Relaxed crystal structures

PmTaBr8 (P4/mmm), relaxed in r2SCAN+rVV10:
{"group": "P4/mmm", "cell": {"a": 10.013, "c": 7.422}, "sites": [["Pm", "2g", 0, 0, 0.2272], ["Ta", "2e", 0, 0.5, 0.5], ["Br", "4j", 0.1684, 0.1684, 0], ["Br", "4m", 0.2369, 0, 0.5], ["Br", "8t", 0.174, 0.5, 0.2651]]}

PmTaBr8 (P2/c), relaxed in r2SCAN+rVV10:
{"group": "P2/c", "cell": {"a": 6.468, "b": 15.027, "c": 6.811, "beta": 96.03}, "sites": [["Pm", "2e", 0, 0.0992, 0.25], ["Ta", "2f", 0.5, 0.311, 0.25], ["Br", "4g", 0.2397, 0.0501, 0.6066], ["Br", "4g", 0.2113, 0.2909, 0.4668], ["Br", "4g", 0.3173, 0.1851, 0.0297], ["Br", "4g", 0.6922, 0.4201, 0.462]]}

PmTaBr8 (P-1), relaxed in r2SCAN+rVV10:
{"group": "P-1", "cell": {"a": 8.231, "b": 9.187, "c": 17.21, "alpha": 89.86, "beta": 96.84, "gamma": 91.06}, "sites": [["Pm", "2i", 0.8726, 0.2501, 0.9912], ["Pm", "2i", 0.3727, 0.2499, 0.9903], ["Br", "2i", 0.0921, 0.251, 0.8719], ["Br", "2i", 0.5941, 0.2491, 0.8719], ["Br", "2i", 0.1448, 0.0677, 0.0755], ["Br", "2i", 0.6441, 0.0678, 0.0765], ["Br", "2i", 0.1439, 0.4323, 0.0757], ["Br", "2i", 0.6429, 0.4321, 0.0764], ["Ta", "2i", 0.0312, 0.002, 0.6221], ["Br", "2i", 0.209, 0.0208, 0.4998], ["Br", "2i", 0.2784, 0.026, 0.7129], ["Br", "2i", 0.83, 0.9826, 0.7136], ["Br", "2i", 1.0014, 0.2664, 0.6063], ["Br", "2i", 0.0518, 0.7366, 0.6092], ["Ta", "2i", 0.5297, 0.4979, 0.6221], ["Br", "2i", 0.7091, 0.5208, 0.5001], ["Br", "2i", 0.7765, 0.5173, 0.7136], ["Br", "2i", 0.3278, 0.4739, 0.7129], ["Br", "2i", 0.5026, 0.7633, 0.6092], ["Br", "2i", 0.5516, 0.2335, 0.6063]]}

PmTaBr8 (P-1), relaxed in r2SCAN+rVV10:
{"group": "P-1", "cell": {"a": 6.386, "b": 15.078, "c": 6.981, "alpha": 92.17, "beta": 95.45, "gamma": 93.69}, "sites": [["Pm", "2i", 0.0301, 0.0925, 0.2585], ["Ta", "2i", 0.4757, 0.318, 0.2127], ["Br", "2i", 0.2525, 0.0457, 0.6071], ["Br", "2i", 0.7576, 0.0515, 0.9042], ["Br", "2i", 0.1936, 0.2791, 0.4473], ["Br", "2i", 0.7298, 0.3183, -0.0264], ["Br", "2i", 0.2477, 0.2013, -0.0176], ["Br", "2i", 0.6472, 0.1803, 0.3717], ["Br", "2i", 0.688, 0.4154, 0.4531], ["Br", "2i", 0.2689, 0.4353, 0.0796]]}

PmTaBr8 (P2/c), relaxed in r2SCAN+rVV10:
{"group": "P2/c", "cell": {"a": 6.238, "b": 15.762, "c": 6.858, "beta": 88.47}, "sites": [["Pm", "2e", 0, 0.0742, 0.25], ["Ta", "2e", 0, 0.3374, 0.25], ["Br", "4g", 0.2593, 0.0605, 0.5844], ["Br", "4g", 0.2459, 0.2111, 0.0889], ["Br", "4g", 0.2206, 0.3192, 0.5414], ["Br", "4g", 0.2443, 0.4376, 0.095]]}

PmBr3 (R-3), relaxed in r2SCAN+rVV10:
{"group": "R-3", "cell": {"a": 7.304, "c": 19.045}, "sites": [["Pm", "6c", 0, 0, 0.3338], ["Br", "18f", 0.315, -0.0172, 0.2482]]}

PmTaBr8 (P-1), relaxed in r2SCAN+rVV10:
{"group": "P-1", "cell": {"a": 12.327, "b": 10.139, "c": 16.886, "alpha": 87.5, "beta": 88.9, "gamma": 66.03}, "sites": [["Pm", "2i", 0.8336, 0.2515, 0.9951], ["Pm", "2i", 0.166, 0.249, 0.9967], ["Pm", "2i", 0.5008, 0.2501, 0.9972], ["Br", "2i", 0.0013, 0.2577, 0.8747], ["Br", "2i", 0.335, 0.2544, 0.8791], ["Br", "2i", 0.6653, 0.2636, 0.8769], ["Br", "2i", 0.0601, 0.0602, 0.0798], ["Br", "2i", 0.394, 0.0601, 0.0811], ["Br", "2i", 0.7282, 0.0604, 0.0779], ["Br", "2i", 0.9387, 0.4283, 0.0796], ["Br", "2i", 0.2717, 0.4281, 0.0788], ["Br", "2i", 0.6065, 0.4286, 0.0801], ["Ta", "2i", -0.0044, 0.4967, 0.6231], ["Br", "2i", 0.1544, 0.424, 0.5011], ["Br", "2i", 0.1606, 0.4126, 0.7142], ["Br", "2i", 0.8313, 0.5745, 0.7156], ["Br", "2i", -0.0026, 0.7375, 0.6056], ["Br", "2i", -0.0018, 0.2544, 0.6122], ["Ta", "2i", 0.3325, 0.8227, 0.6319], ["Ta", "2i", 0.331, 0.8448, 0.3845], ["Br", "2i", 0.4857, 0.7576, 0.5081], ["Br", "2i", 0.1782, 0.9089, 0.5077], ["Br", "2i", 0.4957, 0.7367, 0.7259], ["Br", "2i", 0.1677, 0.9353, 0.2917], ["Br", "2i", 0.1655, 0.8945, 0.7228], ["Br", "2i", 0.4974, 0.7703, 0.294], ["Br", "2i", 0.3297, 0.0659, 0.6177], ["Br", "2i", 0.3322, 0.6015, 0.3955], ["Br", "2i", 0.3348, 0.5825, 0.615], ["Br", "2i", 0.3335, 0.0836, 0.3992]]}

PmTaBr8 (P-1), relaxed in r2SCAN+rVV10:
{"group": "P-1", "cell": {"a": 8.231, "b": 9.185, "c": 17.819, "alpha": 105.02, "beta": 83.14, "gamma": 91.08}, "sites": [["Pm", "2i", 0.8776, 0.245, 0.9902], ["Pm", "2i", 0.3771, 0.2457, 0.9911], ["Br", "2i", 0.1578, 0.1852, 0.8719], ["Br", "2i", 0.6558, 0.187, 0.8719], ["Br", "2i", 0.106, 0.106, 0.0765], ["Br", "2i", 0.6073, 0.1054, 0.0755], ["Br", "2i", 0.105, 0.4702, 0.0764], ["Br", "2i", 0.6063, 0.47, 0.0757], ["Ta", "2i", 0.7202, 0.8119, 0.6221], ["Ta", "2i", 0.7807, 0.6901, 0.3779], ["Br", "2i", 0.9594, 0.7707, 0.5], ["Br", "2i", 0.5414, 0.7288, 0.5], ["Br", "2i", 0.9222, 0.8807, 0.7129], ["Br", "2i", 0.4736, 0.8371, 0.7136], ["Br", "2i", 0.0278, 0.6683, 0.2871], ["Br", "2i", 0.5794, 0.6243, 0.2865], ["Br", "2i", 0.6982, 0.0691, 0.6071], ["Br", "2i", 0.748, 0.5399, 0.6085], ["Br", "2i", 0.7513, -0.0377, 0.3929], ["Br", "2i", 0.8017, 0.4317, 0.3916]]}

PmTaBr8 (P21/c), relaxed in r2SCAN+rVV10:
{"group": "P2_1/c", "cell": {"a": 16.653, "b": 9.326, "c": 8.183, "beta": 97.06}, "sites": [["Pm", "4e", 0.0046, 0.2497, 0.3762], ["Ta", "4e", 0.3739, 0.5161, 0.9684], ["Br", "4e", 0.0797, 0.5663, 0.8942], ["Br", "4e", 0.0816, 0.5674, 0.3962], ["Br", "4e", 0.1268, 0.2499, 0.1567], ["Br", "4e", 0.28, 0.5336, 0.171], ["Br", "4e", 0.2801, 0.5336, 0.7189], ["Br", "4e", 0.374, 0.2486, 0.4685], ["Br", "4e", 0.4027, 0.7259, 0.4756], ["Br", "4e", 0.5, 0, 0.2898]]}

PmTaBr8 (P-1), relaxed in r2SCAN+rVV10:
{"group": "P-1", "cell": {"a": 8.237, "b": 9.249, "c": 32.571, "alpha": 85.99, "beta": 93.57, "gamma": 89.23}, "sites": [["Pm", "2i", 0.0236, 0.2264, 0.0944], ["Pm", "2i", 0.5236, 0.2264, 0.0943], ["Pm", "2i", 0.2743, 0.7256, 0.0989], ["Pm", "2i", 0.7751, 0.7251, 0.0988], ["Ta", "2i", 0.3549, 0.8918, 0.4178], ["Ta", "2i", 0.3217, 0.9382, 0.2891], ["Ta", "2i", 0.8539, 0.3993, 0.4174], ["Ta", "2i", 0.8229, 0.4168, 0.2888], ["Br", "2i", 0.2577, 0.2422, 0.0316], ["Br", "2i", 0.7581, 0.242, 0.0316], ["Br", "2i", 0.0403, 0.7097, 0.1613], ["Br", "2i", 0.5401, 0.7099, 0.1605], ["Br", "2i", 0.2842, 0.0323, 0.1376], ["Br", "2i", 0.7842, 0.0329, 0.1385], ["Br", "2i", 0.285, 0.398, 0.1384], ["Br", "2i", 0.7846, 0.399, 0.1376], ["Br", "2i", 0.0148, 0.5507, 0.0563], ["Br", "2i", 0.5134, 0.5507, 0.0562], ["Br", "2i", 0.0133, 0.9213, 0.0563], ["Br", "2i", 0.5146, 0.9212, 0.0562], ["Br", "2i", 0.5467, 0.8901, 0.3532], ["Br", "2i", 0.1291, 0.9234, 0.3535], ["Br", "2i", 0.5903, 0.8585, 0.4659], ["Br", "2i", 0.143, 0.9001, 0.4659], ["Br", "2i", 0.5349, 0.9516, 0.2412], ["Br", "2i", 0.086, 0.9783, 0.2413], ["Br", "2i", 0.3763, 0.1573, 0.4111], ["Br", "2i", 0.3298, 0.6303, 0.4098], ["Br", "2i", 0.3432, 0.1957, 0.302], ["Br", "2i", 0.3051, 0.6717, 0.2906], ["Br", "2i", 0.0477, 0.3998, 0.3532], ["Br", "2i", 0.6299, 0.4331, 0.353], ["Br", "2i", 0.09, 0.3666, 0.4654], ["Br", "2i", 0.6425, 0.4088, 0.4655], ["Br", "2i", 0.0348, 0.4004, 0.2411], ["Br", "2i", 0.5857, 0.4272, 0.241], ["Br", "2i", 0.8753, 0.6648, 0.4097], ["Br", "2i", 0.8291, 0.1369, 0.4109], ["Br", "2i", 0.8403, 0.6826, 0.2903], ["Br", "2i", 0.8079, 0.153, 0.3019]]}

PmTaBr8 (P-1), relaxed in r2SCAN+rVV10:
{"group": "P-1", "cell": {"a": 8.881, "b": 13.92, "c": 13.831, "alpha": 116.09, "beta": 90.26, "gamma": 79.36}, "sites": [["Pm", "2i", 0.9192, 0.8222, 0.9095], ["Pm", "2i", 0.4182, 0.8222, 0.9184], ["Ta", "2i", 0.2013, 0.6537, 0.1526], ["Ta", "2i", 0.6465, 0.8224, 0.5694], ["Br", "2i", 0.1297, 0.9501, 0.0704], ["Br", "2i", 0.6441, 0.9506, 0.0657], ["Br", "2i", 0.2084, 0.682, 0.809], ["Br", "2i", 0.7082, 0.6747, 0.8479], ["Br", "2i", 0.4104, 0.7237, 0.0631], ["Br", "2i", 0.9673, 0.7224, 0.0564], ["Br", "2i", 0.4195, 0.5968, 0.2347], ["Br", "2i", 0.0184, 0.5922, 0.2299], ["Br", "2i", 0.1363, 0.8451, 0.2917], ["Br", "2i", 0.2531, 0.4913, -0.0219], ["Br", "2i", 0.8813, 0.7869, 0.6882], ["Br", "2i", 0.4566, 0.7789, 0.6912], ["Br", "2i", 0.8338, 0.8595, 0.4705], ["Br", "2i", 0.4301, 0.8521, 0.4731], ["Br", "2i", 0.5872, 0.0101, 0.7144], ["Br", "2i", 0.7111, 0.6221, 0.4604]]}

PmTaBr8 (P-1), relaxed in r2SCAN+rVV10:
{"group": "P-1", "cell": {"a": 7.144, "b": 13.286, "c": 15.247, "alpha": 108.42, "beta": 93.08, "gamma": 101.85}, "sites": [["Pm", "2i", 0.0196, 0.2729, 0.4721], ["Pm", "2i", 0.4602, 0.7115, 0.368], ["Ta", "2i", 0.1271, 0.1916, 0.2156], ["Ta", "2i", 0.315, 0.728, 0.1244], ["Br", "2i", -0.0048, 0.0619, 0.305], ["Br", "2i", 0.0287, 0.7896, 0.0946], ["Br", "2i", 0.1231, 0.6991, 0.7028], ["Br", "2i", 0.1201, 0.9099, 0.9161], ["Br", "2i", 0.1173, 0.6222, 0.2245], ["Br", "2i", 0.1714, 0.1384, 0.5596], ["Br", "2i", 0.2044, 0.5715, 0.4458], ["Br", "2i", 0.2522, 0.3416, 0.1582], ["Br", "2i", 0.2444, 0.5606, 0.9906], ["Br", "2i", 0.3018, 0.4348, 0.6205], ["Br", "2i", 0.3375, 0.8676, 0.5181], ["Br", "2i", 0.3588, 0.3007, 0.3723], ["Br", "2i", 0.3694, 0.0904, 0.1609], ["Br", "2i", 0.3967, 0.3391, 0.8165], ["Br", "2i", 0.4128, 0.8851, 0.2832], ["Br", "2i", 0.471, 0.166, 0.9497]]}

PmTaBr8 (P-1), relaxed in r2SCAN:
{"group": "P-1", "cell": {"a": 7.316, "b": 13.814, "c": 15.595, "alpha": 108.92, "beta": 92.83, "gamma": 101.09}, "sites": [["Pm", "2i", 0.0243, 0.2702, 0.4727], ["Pm", "2i", 0.4567, 0.7127, 0.3705], ["Ta", "2i", 0.1191, 0.191, 0.2169], ["Ta", "2i", 0.3234, 0.7286, 0.1291], ["Br", "2i", -0.0008, 0.0679, 0.3063], ["Br", "2i", 0.0466, 0.7908, 0.099], ["Br", "2i", 0.1211, 0.7015, 0.6969], ["Br", "2i", 0.1251, 0.9072, 0.91], ["Br", "2i", 0.1277, 0.6291, 0.2274], ["Br", "2i", 0.1891, 0.1412, 0.5535], ["Br", "2i", 0.1998, 0.5798, 0.445], ["Br", "2i", 0.2306, 0.3338, 0.1592], ["Br", "2i", 0.2512, 0.5658, 0.9987], ["Br", "2i", 0.3065, 0.4269, 0.613], ["Br", "2i", 0.319, 0.864, 0.5127], ["Br", "2i", 0.3489, 0.2978, 0.3685], ["Br", "2i", 0.3551, 0.0919, 0.1596], ["Br", "2i", 0.3987, 0.3391, 0.8117], ["Br", "2i", 0.417, 0.8799, 0.2848], ["Br", "2i", 0.465, 0.1722, 0.9434]]}
